Relaxed structures from a DFT study of the reaction PH3(g) + Cl* → PH2* + HCl(g) (exchange with a surface group; the two bonds swap partners) at a surface Ge atom next to Si on Cl-covered Si(001)-2×1

They can include metastable forms and reference structures, such as a clean host or a free molecule. Learned potentials proposed many of the starting structures, and made any amorphous part.

A slab (Cl16GeH35PSi111), relaxed in r2SCAN+rVV10 with the first 64 atoms held:
164
Lattice="15.3748 0 0 0 15.3748 0 0 0 27.5" pbc="T T F"
H 1.922 0.789 6
H 5.766 0.789 6
H 9.609 0.789 6
H 13.453 0.789 6
H 1.922 3.055 6
H 5.766 3.055 6
H 9.609 3.055 6
H 13.453 3.055 6
H 1.922 4.633 6
H 5.766 4.633 6
H 9.609 4.633 6
H 13.453 4.633 6
H 1.922 6.899 6
H 5.766 6.899 6
H 9.609 6.899 6
H 13.453 6.899 6
H 1.922 8.476 6
H 5.766 8.476 6
H 9.609 8.476 6
H 13.453 8.476 6
H 1.922 10.742 6
H 5.766 10.742 6
H 9.609 10.742 6
H 13.453 10.742 6
H 1.922 12.32 6
H 5.766 12.32 6
H 9.609 12.32 6
H 13.453 12.32 6
H 1.922 14.586 6
H 5.766 14.586 6
H 9.609 14.586 6
H 13.453 14.586 6
Si 1.922 1.922 6.968
Si 5.766 1.922 6.968
Si 9.609 1.922 6.968
Si 13.453 1.922 6.968
Si 1.922 5.766 6.968
Si 5.766 5.766 6.968
Si 9.609 5.766 6.968
Si 13.453 5.766 6.968
Si 1.922 9.609 6.968
Si 5.766 9.609 6.968
Si 9.609 9.609 6.968
Si 13.453 9.609 6.968
Si 1.922 13.453 6.968
Si 5.766 13.453 6.968
Si 9.609 13.453 6.968
Si 13.453 13.453 6.968
Si 0 1.922 8.327
Si 3.844 1.922 8.327
Si 7.687 1.922 8.327
Si 11.531 1.922 8.327
Si 0 5.766 8.327
Si 3.844 5.766 8.327
Si 7.687 5.766 8.327
Si 11.531 5.766 8.327
Si 0 9.609 8.327
Si 3.844 9.609 8.327
Si 7.687 9.609 8.327
Si 11.531 9.609 8.327
Si 0 13.453 8.327
Si 3.844 13.453 8.327
Si 7.687 13.453 8.327
Si 11.531 13.453 8.327
Si 3.874 0 9.684
Si 7.657 0 9.684
Si 11.562 0 9.684
Si 15.344 0 9.684
Si 3.873 3.843 9.683
Si 7.658 3.844 9.685
Si 11.563 3.843 9.683
Si 15.345 3.843 9.683
Si 3.874 7.687 9.685
Si 7.657 7.687 9.685
Si 11.559 7.687 9.687
Si 15.343 7.687 9.684
Si 3.873 11.532 9.683
Si 7.658 11.531 9.685
Si 11.563 11.531 9.683
Si 15.345 11.532 9.683
Si 1.922 0 10.964
Si 9.61 0 10.963
Si 1.922 3.844 10.964
Si 9.612 3.843 10.964
Si 1.921 7.687 10.965
Si 9.606 7.687 10.97
Si 1.922 11.531 10.964
Si 9.612 11.531 10.964
Si 5.765 0 11.119
Si 13.453 0 11.119
Si 5.764 3.841 11.116
Si 13.454 3.842 11.117
Si 5.766 7.687 11.121
Si 13.452 7.687 11.12
Si 5.764 11.534 11.117
Si 13.454 11.533 11.117
Si 1.922 1.922 12.287
Si 9.61 1.921 12.287
Si 1.921 5.765 12.287
Si 9.608 5.762 12.291
Si 1.921 9.609 12.287
Si 9.608 9.612 12.291
Si 1.922 13.453 12.287
Si 9.61 13.454 12.286
Si 5.765 1.921 12.516
Si 13.454 1.922 12.516
Si 5.759 5.761 12.514
Si 13.455 5.762 12.514
Si 5.759 9.613 12.514
Si 13.455 9.612 12.514
Si 5.764 13.454 12.516
Si 13.454 13.453 12.516
Si 0.093 1.922 13.768
Si 3.75 1.922 13.769
Si 7.78 1.915 13.766
Si 11.439 1.921 13.768
Si 7.771 5.728 13.761
Si 0.092 5.765 13.768
Si 3.748 5.765 13.769
Si 11.442 5.759 13.768
Si 0.093 9.61 13.768
Si 3.748 9.61 13.769
Si 7.771 9.646 13.762
Si 11.443 9.616 13.768
Si 0.093 13.453 13.768
Si 3.75 13.453 13.769
Si 7.78 13.459 13.766
Si 11.439 13.454 13.767
Si 0.712 0 14.982
Si 3.131 0 14.982
Si 8.401 0 14.981
Si 10.82 0 14.982
Si 0.711 3.843 14.982
Si 3.131 3.843 14.983
Si 8.399 3.827 14.988
Si 10.819 3.84 14.986
Si 0.712 7.687 14.982
Si 3.132 7.688 14.983
Ge 8.415 7.687 14.984
Si 10.874 7.687 14.99
Si 0.711 11.531 14.983
Si 3.13 11.532 14.983
Si 8.401 11.548 14.987
Si 10.821 11.536 14.986
Cl 0.008 -0.001 16.916
Cl 3.835 0 16.916
Cl 11.523 -0.001 16.916
Cl 0.006 3.843 16.916
Cl 3.834 3.844 16.917
Cl 7.694 3.832 16.919
Cl 11.522 3.844 16.92
Cl 0.015 7.688 16.918
Cl 3.833 7.688 16.916
Cl 11.589 7.688 16.916
Cl 0.005 11.53 16.916
Cl 3.836 11.532 16.917
Cl 7.698 11.541 16.92
Cl 11.525 11.531 16.918
Cl 7.696 15.373 16.914
Cl 7.68 7.683 17.022
H 9.47 9.684 18.796
H 9.828 8.015 19.942
P 10.294 9.355 19.902
H 9.332 9.795 20.849

A slab (Cl16GeH35PSi111), relaxed in r2SCAN+rVV10 with the first 64 atoms held:
164
Lattice="15.3748 0 0 0 15.3748 0 0 0 27.5" pbc="T T F"
H 1.922 0.789 6
H 5.766 0.789 6
H 9.609 0.789 6
H 13.453 0.789 6
H 1.922 3.055 6
H 5.766 3.055 6
H 9.609 3.055 6
H 13.453 3.055 6
H 1.922 4.633 6
H 5.766 4.633 6
H 9.609 4.633 6
H 13.453 4.633 6
H 1.922 6.899 6
H 5.766 6.899 6
H 9.609 6.899 6
H 13.453 6.899 6
H 1.922 8.476 6
H 5.766 8.476 6
H 9.609 8.476 6
H 13.453 8.476 6
H 1.922 10.742 6
H 5.766 10.742 6
H 9.609 10.742 6
H 13.453 10.742 6
H 1.922 12.32 6
H 5.766 12.32 6
H 9.609 12.32 6
H 13.453 12.32 6
H 1.922 14.586 6
H 5.766 14.586 6
H 9.609 14.586 6
H 13.453 14.586 6
Si 1.922 1.922 6.968
Si 5.766 1.922 6.968
Si 9.609 1.922 6.968
Si 13.453 1.922 6.968
Si 1.922 5.766 6.968
Si 5.766 5.766 6.968
Si 9.609 5.766 6.968
Si 13.453 5.766 6.968
Si 1.922 9.609 6.968
Si 5.766 9.609 6.968
Si 9.609 9.609 6.968
Si 13.453 9.609 6.968
Si 1.922 13.453 6.968
Si 5.766 13.453 6.968
Si 9.609 13.453 6.968
Si 13.453 13.453 6.968
Si 0 1.922 8.327
Si 3.844 1.922 8.327
Si 7.687 1.922 8.327
Si 11.531 1.922 8.327
Si 0 5.766 8.327
Si 3.844 5.766 8.327
Si 7.687 5.766 8.327
Si 11.531 5.766 8.327
Si 0 9.609 8.327
Si 3.844 9.609 8.327
Si 7.687 9.609 8.327
Si 11.531 9.609 8.327
Si 0 13.453 8.327
Si 3.844 13.453 8.327
Si 7.687 13.453 8.327
Si 11.531 13.453 8.327
Si 3.874 0 9.684
Si 7.657 0 9.684
Si 11.562 0 9.684
Si 15.344 0 9.684
Si 3.873 3.843 9.683
Si 7.658 3.844 9.685
Si 11.563 3.843 9.683
Si 15.345 3.843 9.683
Si 3.874 7.687 9.685
Si 7.657 7.687 9.685
Si 11.559 7.687 9.687
Si 15.343 7.687 9.684
Si 3.873 11.532 9.683
Si 7.658 11.531 9.685
Si 11.563 11.532 9.683
Si 15.345 11.531 9.683
Si 1.922 0 10.964
Si 9.61 0 10.963
Si 1.922 3.843 10.964
Si 9.612 3.843 10.964
Si 1.921 7.687 10.965
Si 9.606 7.687 10.97
Si 1.922 11.531 10.964
Si 9.612 11.532 10.964
Si 5.765 0 11.118
Si 13.453 0 11.119
Si 5.764 3.841 11.116
Si 13.454 3.842 11.117
Si 5.766 7.687 11.121
Si 13.451 7.687 11.12
Si 5.764 11.534 11.116
Si 13.454 11.533 11.117
Si 1.922 1.922 12.287
Si 9.61 1.921 12.286
Si 1.92 5.765 12.287
Si 9.608 5.762 12.292
Si 1.92 9.609 12.287
Si 9.608 9.613 12.291
Si 1.922 13.453 12.287
Si 9.61 13.454 12.287
Si 5.765 1.921 12.516
Si 13.453 1.922 12.516
Si 5.759 5.761 12.513
Si 13.453 5.762 12.515
Si 5.759 9.614 12.513
Si 13.454 9.612 12.514
Si 5.765 13.454 12.516
Si 13.453 13.453 12.516
Si 0.093 1.922 13.768
Si 3.75 1.922 13.768
Si 7.78 1.916 13.766
Si 11.438 1.922 13.768
Si 7.77 5.727 13.761
Si 0.092 5.765 13.768
Si 3.748 5.765 13.769
Si 11.442 5.758 13.771
Si 0.092 9.61 13.768
Si 3.748 9.61 13.769
Si 7.771 9.647 13.76
Si 11.442 9.616 13.77
Si 0.093 13.453 13.768
Si 3.75 13.453 13.768
Si 7.78 13.459 13.766
Si 11.439 13.454 13.768
Si 0.712 0 14.981
Si 3.131 0 14.982
Si 8.401 0 14.981
Si 10.82 0.001 14.981
Si 0.711 3.843 14.982
Si 3.13 3.843 14.983
Si 8.399 3.826 14.989
Si 10.819 3.839 14.99
Si 0.712 7.687 14.981
Si 3.131 7.687 14.982
Ge 8.415 7.687 14.98
Si 10.873 7.687 14.992
Si 0.711 11.531 14.982
Si 3.13 11.532 14.983
Si 8.399 11.548 14.988
Si 10.818 11.535 14.985
Cl 0.008 0 16.916
Cl 3.834 0 16.916
Cl 7.695 0 16.914
Cl 11.523 0 16.916
Cl 0.005 3.843 16.915
Cl 3.832 3.844 16.917
Cl 7.687 3.833 16.917
Cl 11.52 3.842 16.92
Cl 0.014 7.687 16.917
Cl 3.83 7.688 16.916
Cl 11.578 7.689 16.921
Cl 0.006 11.531 16.916
Cl 3.833 11.532 16.917
Cl 7.695 11.54 16.92
Cl 11.522 11.534 16.92
Cl 7.672 7.694 17.017
H 7.978 6.011 19.797
P 9.396 5.988 19.817
H 9.493 7.403 19.842
H 9.447 5.884 21.233

A slab (Cl15GeH34PSi111), relaxed in r2SCAN+rVV10 with the first 64 atoms held:
162
Lattice="15.3748 0 0 0 15.3748 0 0 0 27.5" pbc="T T F"
H 1.922 0.789 6
H 5.766 0.789 6
H 9.609 0.789 6
H 13.453 0.789 6
H 1.922 3.055 6
H 5.766 3.055 6
H 9.609 3.055 6
H 13.453 3.055 6
H 1.922 4.633 6
H 5.766 4.633 6
H 9.609 4.633 6
H 13.453 4.633 6
H 1.922 6.899 6
H 5.766 6.899 6
H 9.609 6.899 6
H 13.453 6.899 6
H 1.922 8.476 6
H 5.766 8.476 6
H 9.609 8.476 6
H 13.453 8.476 6
H 1.922 10.742 6
H 5.766 10.742 6
H 9.609 10.742 6
H 13.453 10.742 6
H 1.922 12.32 6
H 5.766 12.32 6
H 9.609 12.32 6
H 13.453 12.32 6
H 1.922 14.586 6
H 5.766 14.586 6
H 9.609 14.586 6
H 13.453 14.586 6
Si 1.922 1.922 6.968
Si 5.766 1.922 6.968
Si 9.609 1.922 6.968
Si 13.453 1.922 6.968
Si 1.922 5.766 6.968
Si 5.766 5.766 6.968
Si 9.609 5.766 6.968
Si 13.453 5.766 6.968
Si 1.922 9.609 6.968
Si 5.766 9.609 6.968
Si 9.609 9.609 6.968
Si 13.453 9.609 6.968
Si 1.922 13.453 6.968
Si 5.766 13.453 6.968
Si 9.609 13.453 6.968
Si 13.453 13.453 6.968
Si 0 1.922 8.327
Si 3.844 1.922 8.327
Si 7.687 1.922 8.327
Si 11.531 1.922 8.327
Si 0 5.766 8.327
Si 3.844 5.766 8.327
Si 7.687 5.766 8.327
Si 11.531 5.766 8.327
Si 0 9.609 8.327
Si 3.844 9.609 8.327
Si 7.687 9.609 8.327
Si 11.531 9.609 8.327
Si 0 13.453 8.327
Si 3.844 13.453 8.327
Si 7.687 13.453 8.327
Si 11.531 13.453 8.327
Si 3.873 0 9.683
Si 7.657 0 9.684
Si 11.562 0 9.683
Si 15.344 0 9.684
Si 3.876 3.844 9.685
Si 7.658 3.844 9.684
Si 11.562 3.843 9.683
Si 15.346 3.843 9.683
Si 3.875 7.687 9.685
Si 7.657 7.687 9.685
Si 11.558 7.687 9.686
Si 15.343 7.687 9.684
Si 3.876 11.531 9.685
Si 7.658 11.531 9.684
Si 11.561 11.531 9.683
Si 15.345 11.532 9.682
Si 1.922 0 10.964
Si 9.611 0 10.962
Si 1.923 3.844 10.964
Si 9.61 3.845 10.964
Si 1.921 7.687 10.964
Si 9.607 7.688 10.97
Si 1.922 11.531 10.963
Si 9.609 11.529 10.965
Si 5.763 0 11.117
Si 13.452 0 11.119
Si 5.767 3.846 11.121
Si 13.454 3.841 11.115
Si 5.766 7.687 11.122
Si 13.451 7.687 11.119
Si 5.767 11.529 11.121
Si 13.454 11.533 11.115
Si 1.922 1.922 12.287
Si 9.61 1.922 12.284
Si 1.921 5.765 12.286
Si 9.604 5.764 12.291
Si 1.92 9.61 12.286
Si 9.602 9.611 12.294
Si 1.921 13.453 12.287
Si 9.611 13.453 12.284
Si 5.763 1.921 12.514
Si 13.452 1.922 12.515
Si 5.769 5.767 12.522
Si 13.452 5.761 12.511
Si 5.769 9.608 12.523
Si 13.452 9.614 12.511
Si 5.763 13.454 12.514
Si 13.452 13.453 12.516
Si 0.092 1.922 13.766
Si 3.75 1.922 13.769
Si 7.779 1.914 13.761
Si 11.438 1.923 13.768
Si 0.089 5.764 13.765
Si 3.75 5.766 13.768
Si 7.783 5.765 13.776
Si 11.44 5.76 13.762
Si 0.089 9.611 13.765
Si 3.749 9.609 13.766
Si 7.781 9.608 13.782
Si 11.44 9.616 13.763
Si 0.092 13.453 13.767
Si 3.75 13.452 13.768
Si 7.779 13.46 13.761
Si 11.438 13.453 13.769
Si 0.711 0 14.98
Si 3.13 0 14.98
Si 8.401 0 14.978
Si 10.819 0 14.98
Si 0.709 3.844 14.98
Si 3.129 3.845 14.981
Si 8.392 3.835 14.967
Si 10.811 3.843 14.98
Si 0.706 7.687 14.976
Si 3.122 7.688 14.976
Si 10.858 7.688 14.974
Si 0.71 11.531 14.981
Si 3.129 11.53 14.98
Si 8.392 11.54 14.969
Si 10.812 11.532 14.982
Ge 8.405 7.685 15.083
Cl 0.007 0 16.915
Cl 3.834 -0.001 16.916
Cl 7.694 0.001 16.913
Cl 11.521 0.002 16.916
Cl 0.002 3.842 16.914
Cl 3.829 3.848 16.918
Cl 7.671 3.841 16.903
Cl 11.497 3.851 16.924
Cl 0.022 7.687 16.918
Cl 3.804 7.692 16.917
Cl 11.64 7.689 16.884
Cl 0.005 11.531 16.915
Cl 3.829 11.527 16.918
Cl 7.673 11.546 16.906
Cl 11.498 11.527 16.925
P 7.652 7.66 17.288
H 8.504 8.739 17.649
H 8.614 6.683 17.659
